Relaxed crystal structures

CsAgBr2 (P4/nmm), relaxed in r2SCAN+rVV10:
{"group": "P4/nmm", "origin": 2, "cell": {"a": 5.233, "c": 10.114}, "sites": [["Cs", "2c", 0.25, 0.25, 0.2876], ["Ag", "2c", 0.25, 0.25, 0.8975], ["Br", "2a", 0.75, 0.25, 0], ["Br", "2c", 0.25, 0.25, 0.6391]]}

CsAgCl2 (P4/nmm), relaxed in r2SCAN+rVV10:
{"group": "P4/nmm", "origin": 2, "cell": {"a": 5.001, "c": 9.745}, "sites": [["Cs", "2c", 0.25, 0.25, 0.2923], ["Ag", "2c", 0.25, 0.25, 0.8976], ["Cl", "2a", 0.75, 0.25, 0], ["Cl", "2c", 0.25, 0.25, 0.6409]]}

CsCuBr2 (C2/c), relaxed in r2SCAN+rVV10:
{"group": "C2/c", "cell": {"a": 7.62, "b": 12.622, "c": 5.717, "beta": 111.73}, "sites": [["Cs", "4e", 0, 0.359, 0.25], ["Cu", "4e", 0, 0.9977, 0.25], ["Br", "8f", 0.2015, 0.1123, 0.1051]]}

CsCuI2 (C2/c), relaxed in r2SCAN+rVV10:
{"group": "C2/c", "cell": {"a": 8.025, "b": 13.455, "c": 6.173, "beta": 112.62}, "sites": [["Cs", "4e", 0, 0.3646, 0.25], ["Cu", "4e", 0, 0.9981, 0.25], ["I", "8f", 0.1996, 0.1139, 0.1055]]}

CsAgBr2 (I-4m2), relaxed in r2SCAN+rVV10:
{"group": "I-4m2", "cell": {"a": 4.362, "c": 14.198}, "sites": [["Cs", "2a", 0, 0, 0], ["Ag", "2c", 0, 0.5, 0.25], ["Br", "4e", 0, 0, 0.3613]]}

RbCuCl2 (C2/c), relaxed in r2SCAN+rVV10:
{"group": "C2/c", "cell": {"a": 7.195, "b": 11.666, "c": 5.208, "beta": 110.38}, "sites": [["Rb", "4e", 0, 0.354, 0.25], ["Cu", "4e", 0, 0.9905, 0.25], ["Cl", "8f", 0.2121, 0.1128, 0.1179]]}

CsAgBr2 (P3221), relaxed in r2SCAN+rVV10:
{"group": "P3_221", "cell": {"a": 8.291, "c": 7.717}, "sites": [["Cs", "3b", 0.3243, 0, "1/6"], ["Ag", "3a", 0.4719, 0, "2/3"], ["Br", "6c", 0.3933, 0.2658, 0.7547]]}

CsCuCl2 (P3221), relaxed in r2SCAN+rVV10:
{"group": "P3_221", "cell": {"a": 7.002, "c": 8.43}, "sites": [["Cs", "3b", 0.3874, 0, "1/6"], ["Cu", "3a", 0.4581, 0, "2/3"], ["Cl", "6c", 0.4119, 0.2518, 0.8104]]}

CsAgF2 (P4/nmm), relaxed in r2SCAN+rVV10:
{"group": "P4/nmm", "origin": 2, "cell": {"a": 4.351, "c": 8.687}, "sites": [["Cs", "2c", 0.25, 0.25, 0.3083], ["Ag", "2c", 0.25, 0.25, 0.8936], ["F", "2a", 0.75, 0.25, 0], ["F", "2c", 0.25, 0.25, 0.6348]]}

CsCuBr2 (Cmcm), relaxed in r2SCAN+rVV10:
{"group": "Cmcm", "cell": {"a": 4.335, "b": 18.703, "c": 5.912}, "sites": [["Cs", "4c", 0, 0.5927, 0.25], ["Cu", "4c", 0, 0.8023, 0.25], ["Br", "4c", 0, 0.2444, 0.25], ["Br", "4c", 0, 0.9292, 0.25]]}

CsCuBr2 (Cmcm), relaxed in r2SCAN:
{"group": "Cmcm", "cell": {"a": 4.355, "b": 18.948, "c": 6.052}, "sites": [["Cs", "4c", 0, 0.5933, 0.25], ["Cu", "4c", 0, 0.8027, 0.25], ["Br", "4c", 0, 0.2459, 0.25], ["Br", "4c", 0, 0.9284, 0.25]]}

KAgI2 (I-42d), relaxed in r2SCAN+rVV10:
{"group": "I-42d", "cell": {"a": 8.327, "c": 8.552}, "sites": [["Ag", "4a", 0, 0, 0], ["K", "4b", 0, 0, 0.5], ["I", "8d", 0.1936, 0.25, 0.125]]}

NaAgI2 (I-42d), relaxed in r2SCAN+rVV10:
{"group": "I-42d", "cell": {"a": 7.71, "c": 9.236}, "sites": [["Ag", "4a", 0, 0, 0], ["Na", "4b", 0, 0, 0.5], ["I", "8d", 0.2272, 0.25, 0.125]]}

RbAgCl2 (P4/nmm), relaxed in r2SCAN+rVV10:
{"group": "P4/nmm", "origin": 2, "cell": {"a": 4.919, "c": 9.526}, "sites": [["Rb", "2c", 0.25, 0.25, 0.2949], ["Ag", "2c", 0.25, 0.25, 0.8918], ["Cl", "2a", 0.75, 0.25, 0], ["Cl", "2c", 0.25, 0.25, 0.6313]]}
